Relaxed structures: P63/mmc TaS2(0001) on P63/mmc Hf(0001)

12 cells of TaS2(0001) on 13 of Hf(0001), with [1-100] along [7-5-20]; the film is strained by −0.3% and −0.3% in the plane and +0.2% along its normal. The learned potential PET-MAD placed the film on the substrate, for up to three pairs of terminations. DFT then relaxed up to 6 Å on each side of the interface, with the rest of the substrate held and the rest of the film rigid, and the same atoms of each slab alone.

The interface (65 Hf, 48 S and 24 Ta atoms), relaxed in r2SCAN+rVV10:
137
Lattice="-3.1827 11.0253 0 -7.9568 -8.269 0 0 0 34.56" pbc="T T F"
Hf -7.96 -4.594 6.677
Hf -4.778 -4.594 6.677
Hf -9.552 -1.838 6.677
Hf -6.369 -1.838 6.677
Hf -3.186 -1.838 6.677
Hf -7.96 0.919 6.677
Hf -4.778 0.919 6.677
Hf -1.595 0.919 6.677
Hf -9.552 3.675 6.677
Hf -6.369 3.675 6.677
Hf -3.186 3.675 6.677
Hf -4.778 6.431 6.677
Hf -3.186 9.188 6.677
Hf -7.957 -6.433 9.098
Hf -6.366 -3.676 9.098
Hf -7.957 -0.92 9.098
Hf -4.775 -0.92 9.098
Hf -1.592 -0.92 9.098
Hf -9.549 1.836 9.098
Hf -6.366 1.836 9.098
Hf -3.183 1.836 9.098
Hf -7.957 4.593 9.098
Hf -4.775 4.593 9.098
Hf -1.592 4.593 9.098
Hf -6.366 7.349 9.098
Hf -3.183 7.349 9.098
Hf -7.957 -4.594 11.66
Hf -4.774 -4.594 11.66
Hf -9.548 -1.837 11.66
Hf -6.365 -1.837 11.66
Hf -3.183 -1.838 11.66
Hf -7.957 0.919 11.66
Hf -4.774 0.919 11.66
Hf -1.591 0.919 11.66
Hf -9.548 3.675 11.66
Hf -6.365 3.675 11.66
Hf -3.183 3.675 11.66
Hf -4.774 6.431 11.66
Hf -3.183 9.188 11.66
Hf -3.291 2.09 13.949
Hf -7.749 -6.551 14.035
Hf -1.735 -1.168 13.977
Hf -6.313 -3.688 14.142
Hf -7.936 -0.93 14.184
Hf -4.821 -0.656 14.21
Hf -9.675 1.63 14.212
Hf -6.418 1.908 14.162
Hf -1.341 4.521 14.225
Hf -3.189 7.269 14.177
Hf -7.914 4.505 14.261
Hf -4.737 4.712 14.274
Hf -6.508 7.349 14.292
Hf -1.797 0.835 15.91
Hf -4.095 1.584 16.72
Hf -3.88 9.61 16.712
Hf -7.939 -5.576 16.793
Hf -4.981 -4.908 16.781
Hf -7.406 -2.668 16.798
Hf -4.127 -1.808 16.822
Hf -9.702 -0.517 16.825
Hf -6.72 0.433 16.81
Hf -8.969 2.838 16.827
Hf -6 3.714 16.794
Hf -2.702 4.602 16.831
Hf -4.934 6.79 16.776
S -1.562 0.935 18.516
S -6.297 -6.354 18.589
S -8.755 -4.04 18.614
S -5.527 -3.149 18.592
S -2.296 -2.325 18.563
S -4.799 -0.008 18.596
S -10.221 1.385 18.63
S -7.173 2.316 18.625
S -4.033 3.272 18.612
S -6.352 5.554 18.61
S -3.141 6.431 18.617
S -7.926 -0.912 18.654
Ta -8.191 -5.928 20.184
Ta -4.188 -1.814 20.232
Ta -1.002 -0.903 20.185
Ta -3.44 1.406 20.179
Ta -5.007 -4.999 20.259
Ta -7.394 -2.731 20.275
Ta -9.777 -0.446 20.281
Ta -6.61 0.477 20.273
Ta -8.99 2.809 20.264
Ta -5.84 3.712 20.267
Ta -2.648 4.609 20.26
Ta -5.003 6.907 20.257
S -1.564 0.945 21.698
S -6.36 -6.376 21.782
S -8.733 -4.124 21.787
S -5.52 -3.164 21.8
S -2.331 -2.254 21.767
S -7.923 -0.899 21.83
S -4.725 0.024 21.774
S -10.319 1.413 21.792
S -7.146 2.321 21.814
S -3.964 3.213 21.783
S -6.343 5.55 21.811
S -3.155 6.442 21.813
S -7.663 -7.784 24.793
S -6.867 -4.568 24.793
S -3.684 -3.649 24.793
S -9.254 -2.271 24.793
S -6.071 -1.352 24.793
S -2.889 -0.433 24.793
S -8.459 0.945 24.793
S -5.276 1.864 24.793
S -2.093 2.782 24.793
S -7.663 4.16 24.793
S -4.48 5.079 24.793
S -3.684 8.295 24.793
Ta -8.192 -5.944 26.34
Ta -5.009 -5.026 26.34
Ta -7.396 -2.729 26.34
Ta -4.214 -1.81 26.34
Ta -1.031 -0.891 26.34
Ta -9.783 -0.432 26.34
Ta -6.601 0.487 26.34
Ta -3.418 1.406 26.34
Ta -8.988 2.784 26.34
Ta -5.805 3.703 26.34
Ta -2.622 4.622 26.34
Ta -5.009 6.919 26.34
S -7.659 -7.78 27.903
S -6.864 -4.565 27.903
S -3.681 -3.646 27.903
S -9.251 -2.268 27.903
S -6.068 -1.349 27.903
S -2.885 -0.43 27.903
S -8.455 0.948 27.903
S -5.272 1.867 27.903
S -2.09 2.786 27.903
S -7.659 4.164 27.903
S -4.477 5.083 27.903
S -3.681 8.298 27.903

The strained slab of P63/mmc TaS2(0001) alone (48 S and 24 Ta atoms), relaxed in r2SCAN+rVV10:
72
Lattice="-3.1827 11.0253 0 -7.9568 -8.269 0 0 0 22.4" pbc="T T F"
S -6.363 -6.436 6.605
S -8.751 -4.139 6.605
S -5.568 -3.22 6.605
S -2.385 -2.301 6.605
S -7.955 -0.923 6.605
S -4.772 -0.004 6.605
S -1.589 0.915 6.605
S -10.342 1.374 6.605
S -7.159 2.293 6.605
S -3.976 3.211 6.605
S -6.363 5.508 6.605
S -3.181 6.427 6.605
Ta -8.223 -5.976 8.165
Ta -5.04 -5.058 8.165
Ta -7.427 -2.76 8.165
Ta -4.244 -1.842 8.165
Ta -1.062 -0.923 8.165
Ta -9.814 -0.464 8.165
Ta -6.631 0.455 8.165
Ta -3.448 1.374 8.165
Ta -9.018 2.752 8.165
Ta -5.835 3.671 8.165
Ta -2.653 4.59 8.165
Ta -5.04 6.887 8.165
S -6.361 -6.437 9.716
S -8.748 -4.14 9.716
S -5.565 -3.221 9.716
S -2.382 -2.303 9.716
S -7.952 -0.924 9.716
S -4.769 -0.006 9.716
S -1.587 0.913 9.716
S -10.339 1.373 9.716
S -7.157 2.291 9.716
S -3.974 3.21 9.716
S -6.361 5.507 9.716
S -3.178 6.426 9.716
S -7.683 -7.808 12.683
S -6.887 -4.592 12.683
S -3.704 -3.674 12.683
S -9.274 -2.295 12.683
S -6.091 -1.376 12.683
S -2.908 -0.458 12.683
S -8.478 0.92 12.683
S -5.296 1.839 12.683
S -2.113 2.758 12.683
S -7.683 4.136 12.683
S -4.5 5.055 12.683
S -3.704 8.271 12.683
Ta -8.212 -5.969 14.23
Ta -5.029 -5.05 14.23
Ta -7.416 -2.753 14.23
Ta -4.233 -1.834 14.23
Ta -1.051 -0.915 14.23
Ta -9.803 -0.456 14.23
Ta -6.62 0.463 14.23
Ta -3.438 1.382 14.23
Ta -9.008 2.76 14.23
Ta -5.825 3.679 14.23
Ta -2.642 4.597 14.23
Ta -5.029 6.894 14.23
S -7.679 -7.805 15.793
S -6.883 -4.589 15.793
S -3.701 -3.67 15.793
S -9.271 -2.292 15.793
S -6.088 -1.373 15.793
S -2.905 -0.454 15.793
S -8.475 0.924 15.793
S -5.292 1.843 15.793
S -2.109 2.761 15.793
S -7.679 4.14 15.793
S -4.496 5.058 15.793
S -3.701 8.274 15.793
